Relaxed crystal structures

MgAlB (F-43m), relaxed in r2SCAN:
{"group": "F-43m", "cell": {"a": 5.485}, "sites": [["B", "4a", 0, 0, 0], ["Al", "4c", 0.25, 0.25, 0.25], ["Mg", "4d", 0.75, 0.75, 0.75]]}

BeAlB (F-43m), relaxed in PBEsol:
{"group": "F-43m", "cell": {"a": 4.942}, "sites": [["B", "4a", 0, 0, 0], ["Al", "4c", 0.25, 0.25, 0.25], ["Be", "4d", 0.75, 0.75, 0.75]]}

LiNiB (Cmcm), relaxed in r2SCAN:
{"group": "Cmcm", "cell": {"a": 2.687, "b": 16.752, "c": 2.978}, "sites": [["Ni", "4c", 0, 0.4359, 0.25], ["Li", "4c", 0, 0.1734, 0.25], ["B", "4c", 0, 0.0325, 0.25]]}

LiMgB (F-43m), relaxed in PBEsol:
{"group": "F-43m", "cell": {"a": 5.599}, "sites": [["B", "4a", 0, 0, 0], ["Li", "4c", 0.25, 0.25, 0.25], ["Mg", "4d", 0.75, 0.75, 0.75]]}

MoCrB (Fmmm), relaxed in PBEsol:
{"group": "Fmmm", "cell": {"a": 7.529, "b": 7.555, "c": 4.507}, "sites": [["Mo", "8g", 0.1656, 0, 0], ["Cr", "8h", 0, 0.3271, 0], ["B", "8f", 0.25, 0.25, 0.25]]}

NbFeB (P-62m), relaxed in PBEsol:
{"group": "P-62m", "cell": {"a": 5.945, "c": 3.157}, "sites": [["Nb", "3g", 0.5892, 0, 0.5], ["Fe", "3f", 0.2391, 0, 0], ["B", "1b", 0, 0, 0.5], ["B", "2c", "1/3", "2/3", 0]]}

NbRuB (P-62m), relaxed in r2SCAN:
{"group": "P-62m", "cell": {"a": 6.276, "c": 3.228}, "sites": [["Nb", "3g", 0.5875, 0, 0.5], ["Ru", "3f", 0.245, 0, 0], ["B", "1b", 0, 0, 0.5], ["B", "2c", "1/3", "2/3", 0]]}
